Relaxed crystal structures

Sr2CuF6 (Cmce), relaxed in PBE:
{"group": "Cmce", "cell": {"a": 16.555, "b": 5.817, "c": 5.812}, "sites": [["Sr", "8d", 0.3381, 0, 0], ["Cu", "4a", 0, 0, 0], ["F", "8e", 0.25, 0.2583, 0.25], ["F", "16g", 0.0813, 0.1652, 0.1657]]}

CuFeF6 (R32), relaxed in PBE:
{"group": "R32", "cell": {"a": 5.277, "c": 26.584}, "sites": [["Cu", "6c", 0, 0, 0.1264], ["Fe", "6c", 0, 0, 0.3765], ["F", "9d", 0.5709, 0, 0], ["F", "9e", 0.5822, 0, 0.5], ["F", "18f", 0.4319, -0.0013, 0.2507]]}

RbCuF4 (P4/mbm), relaxed in PBE:
{"group": "P4/mbm", "cell": {"a": 5.436, "c": 6.326}, "sites": [["Cu", "2a", 0, 0, 0], ["Rb", "2c", 0, 0.5, 0.5], ["F", "4g", 0.2875, 0.7875, 0], ["F", "4e", 0, 0, 0.2939]]}

CuGaF6 (P321), relaxed in PBE:
{"group": "P321", "cell": {"a": 4.82, "c": 9.039}, "sites": [["Ga", "2d", "1/3", "2/3", 0.1261], ["Cu", "2d", "1/3", "2/3", 0.6253], ["F", "3e", 0.3551, 0, 0], ["F", "3f", 0.3547, 0, 0.5], ["F", "6g", 0.6529, -0.0006, 0.2504]]}
